Relaxed point defects in Cd2SeS (P213)

Each is one defect in a periodic cell, named by the atoms that it adds and removes. Nearby atoms may have rearranged, and its site needn't be the most stable one. Unless it was free, the lattice is the bulk crystal's, which may come from another functional.

One S vacancy (Cd24S11Se12, charge +2), relaxed in r2SCAN+rVV10:
47
Lattice="7.2832 0 -7.2832 0 7.2832 -7.2832 7.2832 7.2832 7.2832" pbc="T T T"
S 8.344 9.91 -9.959
Cd 6.281 8.411 -9.779
Cd 9.766 8.46 -8.458
Cd 8.355 4.803 -8.294
S 6.255 6.29 -8.29
S 9.898 4.625 -6.266
Se 0.951 8.227 -6.341
Se 8.31 8.271 -6.282
S 9.777 11.888 -6.288
Cd 6.157 2.53 -6.163
Cd 4.785 6.274 -6.171
S 2.688 4.731 -6.149
Cd 6.147 9.744 -6.111
Cd 11.52 13.496 -5.548
Cd 8.454 6.092 -4.806
S 11.927 8.301 -4.796
Cd 2.503 9.764 -4.818
Cd 9.836 9.788 -4.787
Cd 2.669 2.653 -4.651
Se 6.24 4.686 -4.658
Cd 1.108 6.149 -4.75
S 4.647 8.336 -4.652
Se 13.48 11.959 -4.712
S 4.729 1.143 -4.578
Cd 13.527 9.085 -3.065
S 8.327 9.755 -2.702
Cd 4.585 11.844 -2.708
S 1.178 2.73 -2.58
Se 9.897 6.176 -2.59
Se 2.591 6.253 -2.591
Cd 6.174 8.295 -2.591
Se 9.754 13.479 -2.601
Cd 4.781 4.797 -2.466
Cd 12.073 12.152 -2.421
Cd 9.788 8.315 -1.155
Cd 2.524 1.119 -1.144
Cd 8.274 4.684 -1.131
Se 11.979 9.82 -1.079
Se 4.713 9.891 -1.068
Cd 9.003 11.488 -1.062
Se 4.695 2.6 -1.005
S 6.269 6.273 -1.011
Cd 4.687 6.146 1.002
Cd 6.176 9.767 1.044
Se 8.421 8.403 1.097
Cd 8.321 6.142 2.443
Se 6.201 4.683 2.611

One S vacancy (Cd24S11Se12, charge -2), relaxed in r2SCAN+rVV10:
47
Lattice="7.2832 0 -7.2832 0 7.2832 -7.2832 7.2832 7.2832 7.2832" pbc="T T T"
S 8.281 9.881 -9.97
Cd 6.213 8.349 -9.87
Cd 9.821 8.447 -8.516
Cd 8.273 4.673 -8.353
S 6.202 6.247 -8.332
Cd 11.932 13.622 -6.486
Se 8.275 1.019 -6.276
S 9.88 4.685 -6.299
Se 8.31 8.31 -6.328
S 9.887 11.904 -6.304
S 2.698 4.651 -6.221
Cd 4.722 6.237 -6.198
Cd 6.069 2.498 -6.124
Cd 6.163 9.845 -6.03
Cd 1.093 6.043 -4.848
S 12.127 8.42 -4.826
Cd 9.95 9.764 -4.815
Cd 2.576 2.6 -4.669
Se 6.257 4.705 -4.675
Cd 8.494 6.183 -4.745
S 4.656 8.32 -4.67
Se 13.323 12.115 -4.736
S 4.632 1.01 -4.644
S 8.423 9.746 -2.761
S 0.93 2.594 -2.651
Se 10.037 6.112 -2.634
Se 2.522 6.174 -2.615
Cd 6.266 8.367 -2.581
Cd 4.757 4.762 -2.484
Cd 13.378 8.191 -2.548
Cd 11.914 12.159 -2.507
Se 9.575 13.346 -2.403
Cd 5.478 12.62 -1.831
Cd 2.44 1.125 -1.227
Cd 9.816 8.316 -1.198
Se 4.672 9.925 -1.179
Cd 8.395 4.698 -1.129
Se 11.979 9.895 -1.092
Se 4.682 2.554 -1.005
S 6.265 6.218 -1.04
Cd 8.035 11.664 -0.829
Cd 6.302 9.979 0.916
Cd 4.753 6.219 1.102
Se 8.416 8.288 1.051
Cd 2.561 2.582 2.523
Cd 8.448 6.06 2.487
Se 6.172 4.739 2.776

One S vacancy (Cd24S11Se12, charge -1, atomic moments summing to 0.5 μB), relaxed in r2SCAN+rVV10:
47
Lattice="7.2832 0 -7.2832 0 7.2832 -7.2832 7.2832 7.2832 7.2832" pbc="T T T"
Se 8.282 8.281 -13.559
Cd 6.222 8.338 -9.88
S 8.301 9.872 -9.945
Cd 9.845 8.488 -8.453
Cd 8.279 4.697 -8.345
S 6.196 6.236 -8.343
Cd 11.99 13.533 -6.444
S 9.871 4.647 -6.294
S 2.627 4.65 -6.275
Se 8.308 8.3 -6.289
S 9.882 11.924 -6.292
Cd 4.692 6.228 -6.229
Cd 6.085 2.474 -6.119
Cd 6.157 9.845 -6.028
Cd 1.131 6.066 -4.798
S 11.992 8.334 -4.773
Cd 9.878 9.815 -4.773
S 4.644 0.966 -4.668
Cd 2.61 2.581 -4.713
Se 6.224 4.7 -4.697
Cd 8.485 6.138 -4.749
S 4.655 8.308 -4.675
Se 13.401 12.035 -4.736
S 1.005 2.615 -2.656
Cd 13.472 8.346 -2.669
S 8.366 9.811 -2.697
Se 10.029 6.107 -2.615
Se 2.548 6.21 -2.576
Cd 6.228 8.353 -2.585
Cd 4.764 4.768 -2.486
Cd 11.94 12.101 -2.504
Se 9.656 13.427 -2.487
Cd 5.404 12.65 -1.865
Cd 2.481 1.155 -1.183
Cd 9.781 8.318 -1.219
Cd 8.381 4.692 -1.119
Se 11.986 9.834 -1.091
Se 4.73 9.973 -1.146
Se 4.718 2.563 -1.014
S 6.265 6.227 -1.037
Cd 8.111 11.815 -0.965
Se 8.376 8.332 1.033
Cd 6.178 9.828 1.035
Cd 4.727 6.159 1.076
Cd 8.416 6.098 2.45
Cd 2.558 2.559 2.54
Se 6.174 4.749 2.779

One Se vacancy (Cd24S12Se11, charge +2), relaxed in r2SCAN+rVV10:
47
Lattice="7.2832 0 -7.2832 0 7.2832 -7.2832 7.2832 7.2832 7.2832" pbc="T T T"
S 8.304 9.934 -10.006
Cd 6.299 8.348 -9.845
Cd 9.742 8.56 -8.434
Cd 8.292 4.703 -8.282
S 6.237 6.26 -8.316
S 9.896 4.576 -6.292
S 2.647 4.673 -6.287
S 9.908 11.924 -6.325
Cd 11.922 13.554 -6.299
Cd 4.7 6.305 -6.242
Se 8.36 8.353 -6.228
Cd 5.589 2.852 -6.105
Cd 6.162 9.741 -6.01
Cd 2.568 2.509 -4.777
Cd 8.541 6.145 -4.842
Se 13.374 11.962 -4.756
S 4.572 8.315 -4.65
S 11.94 8.266 -4.659
Cd 9.9 9.878 -4.703
S 4.723 1.017 -4.647
Se 6.237 4.838 -4.642
Cd 10.068 2.801 -4.512
Cd 1.181 5.524 -4.452
Cd 13.584 8.279 -2.671
S 8.285 9.913 -2.666
S 1.032 2.645 -2.638
Se 9.875 6.18 -2.592
Cd 6.215 8.358 -2.591
Se 9.784 13.372 -2.598
Se 2.595 6.251 -2.459
Cd 12.064 12.074 -2.482
Cd 4.817 4.85 -2.43
Cd 12.157 4.887 -2.388
Cd 2.84 1.172 -1.725
Cd 9.725 8.422 -1.225
Se 11.998 9.786 -1.179
Cd 8.311 4.711 -1.074
Se 4.713 9.892 -1.071
Se 4.812 2.629 -1.004
S 6.284 6.311 -0.992
Cd 8.261 11.904 -1.003
Cd 4.696 6.207 1.04
Se 8.34 8.307 1.018
Cd 6.105 9.701 1.144
Cd 8.423 6.061 2.416
Se 6.179 4.708 2.618
S 6.363 6.366 6.352

One Se vacancy (Cd24S12Se11, charge -2), relaxed in r2SCAN+rVV10:
47
Lattice="7.2832 0 -7.2832 0 7.2832 -7.2832 7.2832 7.2832 7.2832" pbc="T T T"
S 8.255 9.868 -9.982
Cd 6.125 8.353 -9.826
Cd 9.723 8.362 -8.546
Cd 8.223 4.551 -8.296
S 6.217 6.26 -8.287
Cd 6.619 2.648 -6.256
S 2.658 4.507 -6.257
S 9.882 4.76 -6.289
S 9.936 11.99 -6.282
Cd 4.649 6.262 -6.234
Se 8.33 8.407 -6.247
Cd 6.044 9.799 -6.162
Cd 12.071 13.504 -6.171
Cd 1.48 6.588 -5.327
Cd 9.297 2.362 -5.172
S 4.941 1.151 -4.833
Cd 8.371 6.153 -4.806
S 4.518 8.404 -4.683
S 12.004 8.389 -4.654
Cd 9.891 9.907 -4.71
Se 13.768 12.104 -4.688
Cd 2.711 2.472 -4.59
Se 6.121 4.805 -4.585
Se 2.347 6.151 -2.711
Cd 6.144 8.302 -2.658
Se 9.871 6.205 -2.582
Cd 13.552 8.365 -2.575
S 8.3 9.843 -2.639
Cd 12.132 12.042 -2.579
S 1.197 2.383 -2.458
Se 9.93 13.534 -2.538
Cd 4.624 4.831 -2.4
Cd 4.821 12.06 -2.428
Cd 8.301 4.67 -1.101
Cd 9.817 8.441 -1.139
Cd 8.432 11.903 -1.074
Se 4.525 2.539 -1.028
S 6.229 6.258 -1.01
Se 4.7 9.82 -1.015
Se 12.038 9.869 -1.029
S 6.36 13.537 -0.995
Cd 2.206 0.905 -0.499
Cd 4.681 6.279 1.092
Se 8.387 8.334 1.099
Cd 6.209 9.877 1.193
Se 6.224 4.726 2.609
Cd 8.478 6.11 2.551

One Se vacancy (Cd24S12Se11, charge -1, atomic moments summing to 0.5 μB), relaxed in r2SCAN+rVV10:
47
Lattice="7.2832 0 -7.2832 0 7.2832 -7.2832 7.2832 7.2832 7.2832" pbc="T T T"
S 8.268 9.853 -10.005
Cd 6.153 8.344 -9.82
Cd 9.752 8.41 -8.526
Cd 8.267 4.662 -8.398
S 6.233 6.26 -8.285
S 9.829 4.642 -6.312
S 9.907 11.976 -6.27
Cd 6.448 2.541 -6.175
S 2.633 4.608 -6.245
Cd 4.703 6.23 -6.21
Se 8.344 8.377 -6.248
Cd 6.071 9.784 -6.15
Cd 12.04 13.464 -6.19
Cd 1.404 6.611 -5.251
Cd 9.371 2.265 -5.143
S 4.851 1.087 -4.775
Cd 8.417 6.125 -4.818
S 4.568 8.361 -4.686
S 11.993 8.351 -4.68
Cd 9.892 9.884 -4.714
Se 13.743 12.108 -4.675
Cd 2.668 2.533 -4.596
Se 6.179 4.73 -4.613
Se 2.443 6.211 -2.719
Se 9.874 6.212 -2.583
Cd 6.171 8.328 -2.632
Cd 13.519 8.345 -2.594
S 8.321 9.862 -2.634
Cd 12.109 12.082 -2.566
S 1.134 2.449 -2.461
Se 9.913 13.589 -2.516
Cd 4.672 4.804 -2.424
Cd 4.824 12.076 -2.432
Cd 8.311 4.672 -1.11
Cd 9.819 8.446 -1.132
Cd 8.419 11.931 -1.086
Se 4.558 2.53 -1.026
S 6.232 6.255 -1.019
Se 4.716 9.848 -1.014
Se 12.045 9.884 -1.033
S 6.348 13.561 -0.985
Cd 2.223 1.014 -0.578
Cd 4.663 6.213 1.069
Se 8.391 8.355 1.1
Cd 6.201 9.872 1.204
Se 6.222 4.718 2.605
Cd 8.47 6.126 2.554

One Cd vacancy (Cd23S12Se12, charge -1, atomic moments summing to 0.7 μB), relaxed in r2SCAN+rVV10:
47
Lattice="7.2832 0 -7.2832 0 7.2832 -7.2832 7.2832 7.2832 7.2832" pbc="T T T"
Cd 6.252 8.367 -9.869
S 8.348 9.877 -9.913
Cd 9.927 8.52 -8.391
Cd 8.326 4.71 -8.332
S 6.237 6.257 -8.335
S 2.602 4.656 -6.3
S 9.868 4.661 -6.268
Se 1.041 8.293 -6.263
Se 8.328 8.309 -6.266
Cd 11.967 13.457 -6.281
Cd 4.701 6.221 -6.239
S 9.872 11.945 -6.249
Cd 6.12 2.498 -6.132
Cd 6.201 9.923 -6.049
Cd 1.157 6.081 -4.776
S 4.684 1.009 -4.666
Cd 2.585 2.567 -4.714
Se 6.257 4.721 -4.695
Cd 8.531 6.168 -4.676
S 4.691 8.318 -4.718
S 11.954 8.323 -4.688
Cd 9.86 9.84 -4.726
Cd 2.613 9.868 -4.704
Se 13.497 11.942 -4.717
S 1.018 2.625 -2.628
Se 2.581 6.245 -2.559
Se 10.089 6.156 -2.576
Cd 13.47 8.318 -2.602
S 8.32 9.895 -2.646
Se 9.81 13.495 -2.613
Cd 4.804 4.803 -2.482
Cd 6.145 8.434 -2.546
Cd 12.044 12.073 -2.508
Cd 2.516 1.161 -1.189
Cd 9.722 8.348 -1.208
Cd 8.431 4.749 -1.133
S 13.479 6.239 -1.067
Se 11.958 9.855 -1.052
Se 4.718 10.106 -1.149
Cd 8.248 11.971 -1.1
Se 4.739 2.588 -1.021
S 6.277 6.273 -1.028
Cd 6.078 9.717 1.023
Cd 4.758 6.147 1.118
Se 8.343 8.323 1.065
Cd 8.286 6.036 2.448
Se 6.087 4.698 2.835

One interstitial S atom (Cd24S13Se12, charge -2), relaxed in r2SCAN+rVV10:
49
Lattice="7.2832 0 -7.2832 0 7.2832 -7.2832 7.2832 7.2832 7.2832" pbc="T T T"
S 8.609 9.429 -10.058
Cd 6.306 8.327 -9.803
Cd 10.113 7.953 -8.577
Cd 8.332 4.636 -8.39
Cd 9.151 11.287 -8.382
Se 11.892 10.363 -8.323
S 6.284 6.197 -8.236
S 2.578 4.639 -6.415
Se 8.566 8.283 -6.351
Cd 6.297 9.744 -6.355
S 9.86 4.591 -6.293
Se 1.095 8.323 -6.28
Cd 6.212 2.53 -6.065
Cd 4.7 6.094 -6.146
S 10.099 12.021 -6.035
Cd 12.073 13.591 -5.998
Cd 1.098 6.09 -4.909
Cd 2.762 9.763 -4.876
Cd 8.462 6.138 -4.847
S 4.845 8.314 -4.816
Cd 9.882 9.884 -4.671
S 4.694 1.14 -4.599
Cd 2.573 2.685 -4.639
Se 13.519 11.918 -4.56
Se 6.276 4.691 -4.534
S 11.921 8.329 -4.543
Se 2.631 5.757 -2.864
Se 9.735 13.427 -2.86
Cd 6.047 8.88 -2.671
S 0.979 2.548 -2.614
S 8.332 9.937 -2.611
Cd 13.465 8.443 -2.544
Se 9.529 6.308 -2.445
Cd 11.967 12.134 -2.398
Cd 11.945 5.416 -2.276
Cd 5.141 4.778 -2.103
Cd 2.397 0.908 -1.297
Cd 8.236 12.087 -1.177
Se 4.53 2.339 -1.108
S 5.21 7.101 -0.965
Cd 9.682 8.511 -1.023
Se 11.951 9.892 -0.946
S 13.616 6.501 -0.797
S 6.95 4.58 -0.213
Cd 5.971 9.778 1.115
Se 8.254 8.419 1.154
Cd 4.655 6.12 1.284
Cd 8.03 5.926 1.989
Se 5.981 4.632 2.977

One interstitial S atom (Cd24S13Se12, charge -1, atomic moments summing to 0.7 μB), relaxed in r2SCAN+rVV10:
49
Lattice="7.2832 0 -7.2832 0 7.2832 -7.2832 7.2832 7.2832 7.2832" pbc="T T T"
S 8.582 9.49 -10.036
Cd 6.311 8.329 -9.791
Cd 10.125 8.045 -8.488
Cd 8.312 4.642 -8.387
S 6.274 6.21 -8.24
S 2.596 4.64 -6.352
S 9.833 4.611 -6.287
Se 1.081 8.304 -6.304
Se 8.492 8.351 -6.334
Cd 6.249 9.872 -6.332
Cd 4.706 6.127 -6.156
Cd 6.207 2.513 -6.052
S 10.07 11.972 -6.133
Cd 12.038 13.579 -6.016
Cd 1.114 6.097 -4.879
Cd 8.392 6.159 -4.878
Cd 2.713 9.765 -4.869
S 4.819 8.335 -4.824
Cd 2.587 2.609 -4.678
Cd 9.887 9.88 -4.663
S 4.704 1.106 -4.588
Se 13.513 11.946 -4.57
Se 6.245 4.688 -4.541
S 11.951 8.363 -4.527
Se 2.611 5.929 -2.766
Se 9.739 13.404 -2.845
Cd 6.135 8.774 -2.726
S 0.991 2.579 -2.645
Se 9.647 6.324 -2.552
S 8.351 9.937 -2.603
Cd 13.491 8.405 -2.495
Cd 11.983 12.118 -2.395
Cd 11.966 5.208 -2.275
Cd 4.989 4.732 -2.198
Cd 2.391 0.93 -1.322
Cd 9.065 4.127 -1.181
Se 4.536 2.352 -1.095
Cd 9.726 8.479 -1.056
Cd 8.286 12.061 -1.119
Se 4.624 10.138 -1.019
S 5.395 7.009 -0.909
Se 11.969 9.887 -0.94
S 13.582 6.402 -0.825
S 6.867 4.768 -0.29
Se 8.283 8.379 1.112
Cd 6.051 9.789 1.168
Cd 4.555 6.18 1.375
Cd 8.099 5.945 2.079
Se 6.015 4.612 2.92

One interstitial Se atom (Cd24S12Se13, charge -2), loosely relaxed in r2SCAN+rVV10:
49
Lattice="7.2832 0 -7.2832 0 7.2832 -7.2832 7.2832 7.2832 7.2832" pbc="T T T"
Cd 6.019 8.54 -9.979
S 8.218 9.864 -9.79
Cd 7.792 4.828 -9.267
S 6.011 6.491 -8.47
Cd 9.691 8.411 -8.314
Se 8.521 4.038 -7.007
S 2.717 4.55 -6.493
Cd 12.055 13.51 -6.358
S 10.047 11.835 -6.346
Cd 6.375 2.705 -6.238
Cd 4.819 6.162 -6.221
Se 0.993 7.986 -6.129
Se 8.338 8.116 -6.123
Cd 6.219 9.831 -6.052
Cd 2.68 2.464 -4.975
Cd 1.169 5.736 -4.953
S 4.786 1.085 -4.927
Cd 8.522 5.735 -4.815
S 4.862 8.21 -4.661
Cd 9.82 9.802 -4.729
Se 13.366 11.92 -4.682
S 11.929 8.264 -4.643
Se 6.727 11.97 -4.616
Cd 2.546 9.361 -4.519
Se 6.059 4.675 -4.435
S 1.064 2.483 -3.015
Cd 11.889 4.742 -2.663
Se 2.512 6.369 -2.749
Cd 13.57 8.288 -2.674
Cd 6.351 8.269 -2.557
S 8.365 9.932 -2.615
Cd 11.807 12.151 -2.473
Se 9.83 13.809 -2.541
Se 9.685 6.369 -2.383
Cd 4.558 4.857 -2.309
Se 12.115 9.893 -1.154
Cd 8.335 12.085 -1.221
Cd 9.881 8.58 -1.125
Se 4.696 9.79 -1.139
Cd 8.265 4.693 -0.982
Cd 2.269 1.634 -0.937
Se 4.67 2.656 -0.919
S 6.175 6.235 -0.942
Se 8.254 8.311 0.904
Cd 6.036 9.728 1.118
Cd 5.006 6.123 1.288
S 3.444 4.397 2.404
Cd 8.792 6.207 2.385
S 6.17 6.173 6.092

One interstitial Se atom (Cd24S12Se13, charge -1, atomic moments summing to 0.7 μB), loosely relaxed in r2SCAN+rVV10:
49
Lattice="7.2832 0 -7.2832 0 7.2832 -7.2832 7.2832 7.2832 7.2832" pbc="T T T"
Cd 6.047 8.481 -9.988
S 8.227 9.866 -9.824
Cd 7.867 4.873 -9.193
S 6.022 6.44 -8.446
Cd 9.699 8.413 -8.34
Se 8.61 4.036 -6.91
S 2.69 4.534 -6.464
Cd 12.025 13.503 -6.355
S 9.968 11.873 -6.317
Cd 6.374 2.665 -6.178
Cd 4.764 6.141 -6.217
Se 8.341 8.151 -6.15
Se 1.011 8.01 -6.122
Cd 6.198 9.796 -6.104
S 4.758 1.063 -4.893
Cd 2.666 2.472 -4.902
Cd 1.14 5.747 -4.947
Cd 8.454 5.842 -4.781
S 4.857 8.21 -4.669
Cd 9.836 9.807 -4.736
Se 13.351 11.925 -4.687
S 11.961 8.302 -4.646
Se 6.61 11.916 -4.585
Se 6.061 4.679 -4.453
Cd 2.584 9.367 -4.482
S 1.052 2.529 -2.925
Se 2.543 6.375 -2.767
Cd 11.894 4.758 -2.728
Cd 6.333 8.316 -2.562
Cd 13.567 8.295 -2.638
S 8.391 9.908 -2.612
Cd 11.822 12.117 -2.477
Se 9.814 13.752 -2.534
Se 9.745 6.326 -2.445
Cd 4.577 4.848 -2.309
Se 4.673 9.833 -1.156
Cd 8.31 12.055 -1.187
Cd 9.897 8.54 -1.112
Se 12.131 9.89 -1.099
Cd 2.314 1.525 -0.953
Se 4.681 2.625 -0.967
Cd 8.29 4.68 -1.016
S 6.224 6.246 -0.988
Se 8.268 8.32 0.931
Cd 6.054 9.763 1.087
Cd 5.062 6.223 1.231
S 3.397 4.448 2.125
Cd 8.694 6.207 2.433
S 6.162 6.17 6.107

One interstitial Cd atom (Cd25S12Se12, charge +2), relaxed in r2SCAN+rVV10:
49
Lattice="7.2832 0 -7.2832 0 7.2832 -7.2832 7.2832 7.2832 7.2832" pbc="T T T"
Cd 6.239 8.459 -9.936
S 8.292 10.001 -9.933
S 6.247 6.211 -8.472
Cd 9.75 8.516 -8.48
Cd 8.385 4.685 -8.382
Cd 4.453 4.856 -7.009
S 9.924 4.743 -6.325
Cd 6.214 2.315 -6.174
S 2.207 4.48 -6.217
Se 1.197 8.387 -6.247
Se 8.297 8.461 -6.236
S 9.857 11.966 -6.248
Cd 11.913 13.518 -6.225
Cd 5.892 7.166 -6.14
Cd 6.126 10.188 -6.045
Se 6.186 4.74 -4.846
Cd 8.587 6.182 -4.782
Se 13.565 12.059 -4.767
S 4.652 1.053 -4.67
Cd 2.488 2.436 -4.662
Cd 9.839 2.736 -4.699
Cd 1.213 6.271 -4.746
S 11.885 8.379 -4.636
Cd 9.874 9.954 -4.643
S 4.724 8.602 -4.524
Cd 11.984 12.021 -2.788
Cd 13.564 8.296 -2.697
S 1.009 2.603 -2.601
Cd 4.802 4.863 -2.571
Se 2.588 6.273 -2.565
S 8.289 9.982 -2.633
Se 9.785 6.276 -2.506
Cd 6.237 8.469 -2.45
Se 9.846 13.478 -2.457
Cd 11.985 4.86 -2.373
Cd 2.6 1.222 -1.186
S 6.212 6.302 -1.056
Cd 9.705 8.529 -1.124
Se 12.007 9.852 -1.124
Cd 8.105 12.008 -1.081
Se 4.788 2.665 -1.039
Cd 8.261 4.745 -1.001
S 13.475 6.392 -0.985
Se 4.66 9.943 -0.947
Cd 4.689 6.357 1.009
Se 8.266 8.251 1.04
Cd 6.142 9.786 1.213
Cd 8.501 6.141 2.573
Se 6.161 4.979 2.728

S in place of one Cd atom (Cd23S13Se12, charge +4), loosely relaxed in r2SCAN+rVV10:
48
Lattice="7.2832 0 -7.2832 0 7.2832 -7.2832 7.2832 7.2832 7.2832" pbc="T T T"
Cd 5.941 8.186 -9.89
Cd 12.046 12.119 -9.521
Cd 8.208 4.554 -8.526
S 6.343 6.21 -8.358
S 13.645 13.647 -8.173
Cd 9.974 7.979 -7.987
S 10.037 5.496 -7.08
Cd 4.643 5.948 -6.541
S 2.618 4.528 -6.332
Se 8.047 8.391 -6.194
S 9.981 11.923 -6.178
Cd 12.026 13.482 -6.172
Se 8.34 1.177 -6.111
Cd 5.979 2.595 -6.126
Cd 6.042 10.003 -5.971
Cd 8.659 6.099 -4.988
Cd 1.156 6.006 -4.935
Cd 2.532 2.474 -4.769
S 4.635 1.029 -4.709
Cd 9.773 9.783 -4.731
Se 13.564 11.93 -4.686
S 9.377 2.461 -4.553
S 11.962 8.451 -4.614
S 4.716 7.526 -4.517
Se 6.551 4.496 -4.305
S 7.912 2.893 -3.267
Se 3.098 6.687 -3.193
S 1.069 2.573 -2.673
Se 9.899 6.235 -2.678
Cd 13.5 8.321 -2.579
S 8.307 9.905 -2.631
Cd 12.053 12.055 -2.568
Cd 6.324 8.359 -2.507
Se 9.885 13.513 -2.48
Cd 4.592 4.763 -2.099
Cd 9.802 8.471 -1.183
Cd 2.472 1.172 -1.128
Se 4.577 9.761 -1.095
Se 12.019 9.891 -1.077
Cd 8.284 11.939 -1.097
S 6.251 6.271 -1
Se 4.725 2.481 -0.899
Cd 8.474 5.238 -0.756
Se 8.304 8.234 1.002
Cd 6.133 9.769 1.059
Cd 5.001 6.415 1.229
Cd 8.505 6.091 2.585
Se 6.187 4.753 2.822

S in place of one Cd atom (Cd23S13Se12, charge +2), loosely relaxed in r2SCAN+rVV10:
48
Lattice="7.2832 0 -7.2832 0 7.2832 -7.2832 7.2832 7.2832 7.2832" pbc="T T T"
S 9.609 9.595 -11.899
S 8.32 9.77 -10.424
Cd 5.979 8.064 -9.899
Cd 8.355 4.683 -8.408
Cd 9.82 8.446 -8.436
S 6.282 6.172 -8.277
S 9.861 4.654 -6.381
S 2.648 4.58 -6.282
Se 8.274 8.453 -6.334
Cd 4.757 6.022 -6.221
Se 1.216 8.374 -6.179
S 9.927 11.983 -6.189
Cd 12.009 13.484 -6.246
Cd 6.135 2.554 -6.114
Cd 5.988 9.788 -5.979
Cd 8.523 6.213 -4.937
Cd 1.155 5.944 -4.794
S 4.69 1.015 -4.745
Cd 2.576 2.51 -4.736
S 4.705 8.043 -4.676
Cd 9.835 9.845 -4.713
Se 13.488 11.909 -4.728
Se 6.395 4.642 -4.559
S 11.917 8.325 -4.639
S 1.072 2.601 -2.651
Se 9.768 6.189 -2.588
Se 2.552 6.262 -2.626
Cd 13.551 8.365 -2.635
Cd 6.198 8.459 -2.608
S 8.31 9.932 -2.636
Cd 4.769 4.848 -2.494
Cd 12.098 12.003 -2.497
Se 9.933 13.518 -2.478
Cd 12.088 4.966 -2.427
Cd 2.658 1.27 -1.222
Cd 9.798 8.466 -1.208
Se 4.899 2.619 -1.095
Se 4.639 9.972 -1.1
Cd 8.341 11.962 -1.052
S 6.053 6.418 -0.997
Se 12.04 9.824 -1.037
Cd 8.257 5.384 -0.618
Se 8.334 8.269 1.022
Cd 4.61 6.224 1.132
Cd 6.099 9.68 1.086
Se 6.203 4.76 2.636
Cd 8.479 6.135 2.642
S 6.388 6.376 6.349

S in place of one Cd atom (Cd23S13Se12, charge +3, atomic moments summing to 0.7 μB), loosely relaxed in r2SCAN+rVV10:
48
Lattice="7.2832 0 -7.2832 0 7.2832 -7.2832 7.2832 7.2832 7.2832" pbc="T T T"
S 8.301 9.647 -10.024
Cd 5.98 8.222 -9.875
Cd 12.065 12.098 -9.514
Cd 8.16 4.604 -8.601
S 6.272 6.222 -8.352
S 13.626 13.65 -8.151
Cd 9.768 8.162 -8.112
S 9.977 5.635 -7.191
S 2.622 4.591 -6.312
Cd 4.837 5.848 -6.284
S 9.931 11.922 -6.219
Cd 11.989 13.463 -6.157
Cd 6.016 2.482 -6.11
Se 8.015 8.429 -6.111
Se 8.43 1.227 -5.996
Cd 5.99 10.019 -6.007
Cd 8.584 6.004 -5.066
Cd 2.541 2.51 -4.798
Cd 1.194 6.017 -4.833
S 4.606 0.996 -4.672
Cd 9.799 9.805 -4.713
Se 6.418 4.557 -4.585
S 11.967 8.443 -4.635
Se 13.555 11.972 -4.624
S 4.595 7.782 -4.511
S 9.388 2.525 -4.423
Se 3.18 6.703 -3.143
Se 9.897 6.195 -2.763
S 1.073 2.556 -2.656
Cd 13.482 8.326 -2.578
S 8.302 9.932 -2.622
Cd 6.311 8.369 -2.543
Cd 11.989 12.042 -2.492
Se 9.821 13.511 -2.517
Cd 4.886 4.747 -2.383
Cd 9.756 8.399 -1.219
Cd 2.508 1.157 -1.122
Se 4.698 2.575 -0.955
S 6.334 6.273 -1.028
Se 4.617 9.766 -1.045
Se 11.975 9.84 -1.045
Cd 8.285 11.95 -1.05
Cd 8.486 5.02 -0.942
Se 8.305 8.258 1.001
Cd 4.926 6.431 1.111
Cd 6.16 9.815 1.107
Cd 8.438 6.082 2.53
Se 6.11 4.793 2.765

S in place of one Cd atom (Cd23S13Se12, charge +1, atomic moments summing to 0.7 μB), loosely relaxed in r2SCAN+rVV10:
48
Lattice="7.2832 0 -7.2832 0 7.2832 -7.2832 7.2832 7.2832 7.2832" pbc="T T T"
Se 8.451 8.449 -13.302
S 9.457 9.626 -11.667
S 8.193 9.702 -10.115
Cd 6.029 8.091 -9.917
Cd 8.409 4.749 -8.415
Cd 9.822 8.407 -8.437
S 6.283 6.168 -8.303
S 9.954 4.678 -6.442
S 2.645 4.597 -6.289
Se 8.291 8.406 -6.322
Cd 12.009 13.476 -6.255
Cd 4.768 6.093 -6.214
S 9.922 11.969 -6.18
Cd 6.08 2.543 -6.125
Cd 6.044 9.848 -6.02
Cd 8.527 6.108 -4.982
Cd 1.149 5.967 -4.809
S 4.653 0.997 -4.738
Cd 2.56 2.535 -4.717
S 4.765 8.148 -4.745
S 11.938 8.326 -4.655
Cd 9.836 9.808 -4.722
Se 13.484 11.911 -4.715
Se 6.336 4.65 -4.64
Se 2.606 6.263 -2.686
Cd 6.204 8.423 -2.677
S 1.081 2.597 -2.605
Se 9.771 6.152 -2.616
Cd 13.556 8.365 -2.647
S 8.311 9.929 -2.642
Cd 4.79 4.819 -2.521
Cd 12.093 4.926 -2.466
Cd 12.065 12.026 -2.489
Se 9.916 13.568 -2.434
Cd 9.783 8.427 -1.232
Cd 2.638 1.309 -1.096
Se 4.889 2.614 -1.104
Se 12.013 9.809 -1.069
Se 4.664 9.938 -1.123
S 6.113 6.388 -1.048
Cd 8.34 11.955 -1.047
Cd 8.267 5.235 -0.687
Se 8.343 8.28 1.017
Cd 4.623 6.258 1.066
Cd 6.107 9.699 1.072
Se 6.234 4.813 2.607
Cd 8.508 6.165 2.648
S 6.368 6.358 6.326
